Relaxed structures from a DFT study of interstitial H in amorphous In-Ga-Zn oxide (In:Ga:Zn = 4:2:3)

They can include metastable forms and reference structures, such as a clean host or a free molecule. Learned potentials proposed many of the starting structures, and made any amorphous part.

A periodic cell (Ga16HIn32O96Zn24, charge -1), relaxed in HSE06:
169
Lattice="13.0016 0 0 0 13.0016 0 0 0 13.0016" pbc="T T T"
O 8.525 0.968 0.031
Ga 11.509 10.185 0.089
O 0.291 9.72 0.169
In 5.146 1.89 0.331
O 7.845 8.622 0.267
In 7.498 10.676 0.281
O 1.396 12.545 0.623
Zn 9.631 4.221 0.696
O 9.723 6.189 0.675
O 12.421 1.738 0.816
O 3.226 2.445 0.823
O 4.51 7.913 0.837
O 11.167 11.881 0.836
Ga 2.179 3.917 1.04
O 5.776 5.125 1.019
Ga 4.233 9.697 1.183
O 2.901 5.541 1.289
Zn 1.527 6.947 1.44
O 12.593 6.992 1.48
O 10.685 9.306 1.495
O 5.694 10.75 1.453
Zn 12.652 12.925 1.467
Ga 4.496 6.288 1.693
O 6.061 1.036 1.917
In 8.887 7.712 1.867
In 8.094 1.008 2.029
O 8.178 11.725 2.036
Ga 12.533 2.981 2.145
O 11.03 4.044 2.138
O 8.352 3.279 2.152
O 2.923 10.349 2.255
Zn 5.093 12.413 2.309
Zn 2.072 12.075 2.373
O 1.116 3.783 2.518
Ga 11.986 8.368 2.482
Zn 9.924 10.95 2.459
In 6.802 4.549 2.817
O 7.534 6.549 2.91
O 3.423 0.139 3.15
O 2.125 7.491 3.248
O 9.664 0.919 3.316
Zn 11.12 5.621 3.354
O 10.618 7.492 3.416
O 8.653 9.33 3.368
O 0.329 12.368 3.363
O 4.806 6.346 3.472
O 0.01 9.472 3.516
Zn 2.008 9.328 3.572
Zn 3.848 1.982 3.709
O 5.195 3.349 3.707
In 9.978 2.93 3.764
O 12.309 2.385 3.9
In 7.211 10.73 3.875
O 5.631 12.008 4.14
O 10.69 11.222 4.255
Ga 12.489 11.013 4.365
O 12.717 5.591 4.45
Zn 0.554 0.94 4.594
O 9.774 4.811 4.582
In 6.426 7.179 4.577
In 0.841 3.9 4.706
O 2.137 2.295 4.767
In 3.182 6.66 4.757
O 6.14 9.226 4.828
O 6.84 4.96 5.025
In 9.726 8.581 4.995
In 3.717 12.197 5.116
O 2.878 10.178 5.214
In 9.945 12.99 5.224
Zn 6.496 0.394 5.278
O 7.371 2.116 5.336
Ga 5.96 3.294 5.406
O 8.005 12.04 5.4
O 4.581 1.131 5.537
O 10.099 2.131 5.731
O 2.297 5.134 5.767
Ga 8.519 5.26 5.801
O 8.332 7.161 5.867
O 12.124 0.386 6.034
In 12.805 6.749 6.047
O 4.748 7.28 6.05
O 1.856 12.984 6.038
O 12.926 10.679 6.177
O 11.326 8.107 6.279
O 1.466 7.902 6.432
In 4.781 9.474 6.403
In 2.912 1.754 6.659
O 12.908 3.33 6.655
O 9.3 9.742 6.727
Ga 1.773 9.754 6.673
Ga 11.623 2.082 6.769
O 4.821 11.557 6.891
O 5.052 3.448 7.025
Zn 3.515 4.601 7.145
Ga 0.459 12.347 7.127
In 8.619 2.231 7.26
O 8.486 4.324 7.347
Zn 8.467 11.412 7.307
O 9.438 0.082 7.392
H 6.979 1.529 7.644
In 11.462 9.599 7.709
In 8.199 8.258 7.757
O 6.157 8.97 7.938
O 3.193 9.1 7.876
O 12.943 6.035 8.019
Zn 5.381 7.029 7.951
O 1.56 11.032 8.018
O 2.336 3.189 8.099
O 10.613 2.306 8.399
O 3.668 0.922 8.451
In 0.534 4.098 8.509
O 3.814 6.05 8.479
O 7.15 6.66 8.525
In 1.874 7.29 8.52
Ga 4.673 12.403 8.5
O 12.897 0.289 8.595
In 5.702 2.316 8.813
O 12.832 8.5 9.047
O 10.944 11.138 8.982
In 10.784 0.268 9.085
O 9.891 8.332 9.065
O 7.958 10.678 9.181
O 6.034 0.256 9.4
In 8.082 5.106 9.376
In 11.444 6.883 9.425
Ga 2.52 10.242 9.424
O 10.103 5.371 9.559
O 7.521 3.113 9.65
O 4.223 11.052 9.744
Zn 2.765 2.053 9.782
In 6.052 9.842 9.828
O 1.81 5.417 9.907
Zn 10.679 3.615 10.034
Ga 3.618 4.997 10.037
O 4.291 3.288 10.055
O 12.571 3.516 10.194
O 2.331 8.505 10.222
Zn 7.533 12.384 10.246
In 9.763 10.054 10.313
Zn 0.534 12.675 10.326
O 9.072 0.528 10.431
O 1.368 11.004 10.749
O 5.588 8.262 11.002
O 11.798 0.501 11.146
O 1.58 1.297 11.068
O 12.33 6.706 11.329
In 0.388 8.683 11.279
O 7.33 5.697 11.383
In 8.214 2.317 11.451
O 4.37 5.7 11.546
O 11.311 9.331 11.494
O 6.483 11.18 11.493
Zn 0.979 5.626 11.681
Zn 4.595 11.603 11.742
In 12.863 2.328 11.835
In 3.688 7.843 11.826
O 9.947 3.342 11.912
Zn 7.079 7.486 11.985
O 9.239 11.053 12.062
O 6.366 3.052 12.233
Ga 5.925 4.852 12.188
In 10.135 12.947 12.288
O 4.253 0.276 12.463
O 1.758 7.308 12.473
O 3.558 10.075 12.478
O 0.931 3.988 12.678
Zn 1.76 10.872 12.7
Zn 2.459 0.908 12.787
Zn 11.384 6.647 12.976

A periodic cell (Ga16HIn32O96Zn24, charge -1), relaxed in r2SCAN:
169
Lattice="13.0016 0 0 0 13.0016 0 0 0 13.0016" pbc="T T T"
In 5.205 1.882 0.19
O 7.775 8.648 0.301
In 7.525 10.727 0.288
O 1.434 12.571 0.599
Zn 9.666 4.264 0.67
O 9.717 6.207 0.678
O 12.407 1.719 0.815
O 3.304 2.418 0.806
O 4.494 7.931 0.886
O 11.127 11.932 0.899
Ga 2.264 3.888 1.049
O 5.773 5.071 1.024
Ga 4.249 9.727 1.216
O 2.911 5.546 1.313
O 12.589 7.126 1.344
Zn 12.673 12.891 1.422
Zn 1.499 6.903 1.461
O 10.65 9.387 1.512
O 5.708 10.791 1.5
Ga 4.525 6.287 1.699
O 6.06 1.054 1.825
In 8.859 7.738 1.868
In 8.105 1.025 1.98
O 8.189 11.774 2.038
Ga 12.58 2.994 2.1
O 8.395 3.265 2.146
O 11.085 4.07 2.079
O 2.912 10.349 2.281
Zn 2.068 12.067 2.345
Zn 5.096 12.477 2.316
Ga 11.957 8.419 2.431
Zn 9.967 11.058 2.441
O 1.179 3.739 2.516
In 6.822 4.522 2.838
O 7.541 6.517 2.924
O 3.401 0.175 3.108
O 2.138 7.479 3.249
Zn 11.139 5.67 3.252
O 9.602 0.936 3.374
O 10.617 7.522 3.378
O 8.607 9.347 3.362
O 0.334 12.375 3.354
O 4.852 6.21 3.494
O 0.019 9.496 3.469
Zn 2.001 9.314 3.583
Zn 3.889 1.972 3.747
In 10.075 2.945 3.729
O 5.402 3.157 3.808
In 7.167 10.77 3.803
O 12.3 2.398 3.872
O 5.61 12.069 4.148
O 12.754 5.625 4.336
O 10.666 11.206 4.278
Ga 12.48 11.018 4.351
O 9.863 4.839 4.533
Zn 0.553 0.951 4.557
In 6.459 7.196 4.575
In 0.848 3.919 4.674
O 6.083 9.248 4.743
O 2.141 2.306 4.753
In 3.219 6.667 4.759
In 9.779 8.687 4.953
O 6.972 4.823 5.062
In 3.651 12.198 5.053
O 2.872 10.186 5.211
In 9.926 0.001 5.269
O 7.968 12.069 5.416
O 4.496 1.126 5.566
Ga 5.991 3.287 5.557
Zn 6.325 0.192 5.68
O 10.027 2.178 5.749
O 2.225 5.191 5.782
Ga 8.638 5.295 5.783
O 8.368 7.19 5.796
O 12.092 0.403 6.002
In 12.858 6.747 5.976
O 4.785 7.28 6.036
O 1.821 12.987 6.019
O 11.385 8.125 6.204
O 12.912 10.68 6.163
In 4.818 9.513 6.385
O 6.958 1.937 6.469
O 1.503 7.914 6.452
O 12.936 3.333 6.621
In 2.841 1.756 6.686
Ga 11.623 2.113 6.711
Ga 1.775 9.758 6.677
O 9.348 9.796 6.724
O 4.947 11.648 6.796
O 4.949 3.594 7.048
Ga 0.439 12.316 7.092
Zn 3.402 4.682 7.186
Zn 8.365 11.454 7.255
O 8.709 4.41 7.356
O 9.444 0.124 7.459
In 8.764 2.295 7.51
In 8.232 8.24 7.704
In 11.403 9.518 7.758
O 6.216 8.982 7.891
O 3.259 9.158 7.866
O 12.95 6.02 7.967
Zn 5.37 7.086 7.963
O 1.549 11.024 8.016
O 2.334 3.185 8.135
O 10.744 2.35 8.432
O 7.139 6.61 8.402
O 3.757 0.953 8.47
In 0.526 4.088 8.518
O 3.8 6.132 8.493
Ga 4.801 12.434 8.451
O 12.914 0.271 8.561
In 5.678 2.354 8.625
In 1.877 7.341 8.559
O 10.004 8.236 8.908
O 6.3 0.362 9.012
In 10.859 0.3 9.119
O 12.844 8.494 9.091
O 8.012 10.82 9.061
H 9.887 10.967 9.112
O 10.86 11.103 9.083
In 8.078 5.105 9.334
O 7.625 2.972 9.404
In 11.483 6.779 9.374
Ga 2.651 10.32 9.394
O 10.065 5.364 9.727
O 4.438 11.063 9.664
Zn 2.88 2.102 9.835
In 6.257 9.816 9.842
O 1.829 5.427 9.914
O 4.382 3.358 10.018
Ga 3.652 5.049 10.046
Zn 10.715 3.645 10.139
Zn 7.603 12.424 10.137
O 12.597 3.556 10.237
O 2.311 8.62 10.242
Zn 0.684 12.812 10.268
O 9.139 0.548 10.419
O 1.841 11.406 10.681
In 9.191 9.071 10.828
O 5.502 8.274 10.951
O 11.871 0.505 11.128
O 1.625 1.421 11.064
O 12.402 6.523 11.25
O 7.324 5.697 11.304
In 0.321 8.517 11.28
In 8.231 2.29 11.391
O 6.581 11.312 11.49
O 4.354 5.718 11.594
Zn 1.018 5.556 11.71
Zn 7.164 7.589 11.746
Zn 4.607 11.596 11.674
In 3.67 7.894 11.848
O 11.02 8.655 11.772
In 12.882 2.339 11.864
O 9.962 3.28 11.952
O 6.429 3.092 12.12
O 9.515 10.888 12.111
O 4.286 0.377 12.153
Ga 5.944 4.896 12.182
In 10.181 12.939 12.271
O 1.745 7.321 12.491
O 3.577 10.123 12.511
Zn 1.754 10.941 12.56
Zn 2.515 0.898 12.742
O 0.973 3.961 12.733
O 0.051 10.05 12.653
Zn 11.256 6.868 12.809
Ga 11.202 10.18 12.922
O 8.472 0.883 12.965

A periodic cell (Ga16HIn32O96Zn24, charge -1), relaxed in HSE06:
169
Lattice="13.0016 0 0 0 13.0016 0 0 0 13.0016" pbc="T T T"
In 5.199 1.879 0.199
O 7.758 8.641 0.335
In 7.513 10.703 0.295
O 1.445 12.57 0.6
Zn 9.651 4.282 0.685
O 9.724 6.225 0.699
O 12.435 1.743 0.809
O 3.304 2.433 0.788
O 4.472 7.934 0.879
O 11.138 11.944 0.877
Ga 2.255 3.891 1.049
O 5.789 5.082 1.017
Ga 4.232 9.731 1.204
O 2.915 5.543 1.317
O 12.61 7.165 1.349
Zn 12.681 12.905 1.408
Zn 1.518 6.921 1.462
O 10.661 9.404 1.523
O 5.686 10.798 1.464
Ga 4.531 6.287 1.675
O 6.077 1.051 1.811
In 8.852 7.737 1.879
In 8.11 1.034 1.969
O 8.18 11.759 2.034
Ga 12.575 3.006 2.106
O 11.079 4.074 2.094
O 8.379 3.28 2.158
O 2.895 10.339 2.269
Zn 2.077 12.071 2.347
Zn 5.125 12.472 2.329
Ga 11.954 8.433 2.445
Zn 9.978 11.084 2.43
O 1.176 3.746 2.521
In 6.809 4.529 2.848
O 7.555 6.514 2.946
O 3.419 0.157 3.126
Zn 11.139 5.666 3.294
O 2.16 7.479 3.267
O 0.341 12.383 3.349
O 9.572 0.962 3.379
O 10.622 7.523 3.382
O 8.616 9.333 3.392
O 4.88 6.214 3.466
O 0.017 9.506 3.481
Zn 2.002 9.314 3.591
In 10.068 2.952 3.73
Zn 3.878 1.964 3.772
O 5.392 3.158 3.816
In 7.202 10.771 3.836
O 12.295 2.411 3.871
O 5.628 12.051 4.156
O 10.682 11.268 4.258
O 12.754 5.623 4.383
Ga 12.483 11.033 4.352
Zn 0.542 0.951 4.561
O 9.858 4.828 4.554
In 6.466 7.214 4.566
In 0.845 3.918 4.685
In 3.256 6.626 4.726
O 2.123 2.299 4.771
O 6.104 9.254 4.765
In 9.765 8.636 4.97
O 6.967 4.81 5.056
In 3.667 12.189 5.061
O 2.881 10.187 5.218
In 9.93 0.02 5.26
O 7.989 12.072 5.411
O 4.488 1.115 5.576
Ga 5.997 3.276 5.559
Zn 6.334 0.19 5.674
O 10.03 2.177 5.746
O 2.268 5.172 5.752
Ga 8.619 5.28 5.787
O 8.359 7.172 5.812
O 12.101 0.419 6.002
In 12.856 6.757 6.004
O 4.791 7.28 6.008
O 1.832 12.972 6.032
O 11.387 8.13 6.208
O 12.913 10.689 6.157
O 6.976 1.928 6.445
In 4.832 9.511 6.394
O 1.478 7.92 6.505
O 12.921 3.344 6.63
In 2.834 1.731 6.689
Ga 11.618 2.115 6.715
Ga 1.789 9.757 6.682
O 9.337 9.763 6.721
O 4.954 11.643 6.8
O 4.968 3.579 7.057
Ga 0.438 12.305 7.089
Zn 3.409 4.66 7.188
Zn 8.392 11.444 7.244
O 9.451 0.131 7.448
O 8.679 4.39 7.354
In 8.763 2.292 7.5
In 8.227 8.226 7.718
In 11.384 9.501 7.771
Zn 5.376 7.07 7.938
O 6.22 8.966 7.898
O 3.275 9.166 7.859
O 12.946 6.017 7.979
O 1.543 11.008 8.018
O 2.316 3.174 8.114
O 10.733 2.339 8.427
O 7.143 6.595 8.402
Ga 4.802 12.437 8.449
O 3.751 0.947 8.465
In 0.522 4.091 8.515
O 3.798 6.126 8.482
O 12.887 0.236 8.558
In 5.676 2.361 8.639
In 1.883 7.339 8.564
O 10 8.225 8.907
O 6.284 0.38 9.017
O 7.988 10.83 9.044
In 10.844 0.299 9.115
O 12.819 8.49 9.105
H 9.861 10.96 9.102
O 10.828 11.1 9.057
In 8.08 5.099 9.334
O 7.619 2.973 9.408
In 11.48 6.779 9.383
Ga 2.656 10.323 9.39
O 10.07 5.356 9.673
O 4.448 11.063 9.656
Zn 2.873 2.103 9.817
In 6.264 9.81 9.841
O 1.837 5.43 9.901
O 4.369 3.364 10
Ga 3.657 5.058 10.042
Zn 10.719 3.654 10.149
Zn 7.593 12.422 10.126
O 12.601 3.541 10.227
O 2.301 8.62 10.224
Zn 0.672 12.811 10.264
O 9.13 0.549 10.423
O 1.854 11.419 10.668
In 9.188 9.061 10.839
O 5.49 8.292 10.958
O 11.854 0.522 11.126
O 1.624 1.42 11.059
O 7.316 5.691 11.294
O 12.396 6.53 11.252
In 0.315 8.51 11.27
In 8.226 2.293 11.393
O 6.592 11.3 11.494
O 4.364 5.719 11.584
Zn 1.021 5.564 11.698
Zn 7.154 7.592 11.744
Zn 4.62 11.589 11.674
In 3.666 7.908 11.841
O 11.005 8.651 11.781
In 12.902 2.341 11.858
O 9.914 3.328 11.937
O 6.414 3.078 12.12
O 9.519 10.885 12.118
O 4.3 0.366 12.18
Ga 5.948 4.888 12.177
In 10.176 12.925 12.256
O 1.751 7.328 12.475
O 3.565 10.118 12.501
Zn 1.744 10.948 12.543
O 0.038 10.057 12.602
Zn 2.524 0.895 12.732
O 0.98 3.967 12.723
Zn 11.267 6.892 12.835
Ga 11.198 10.178 12.92
O 8.517 0.914 12.973
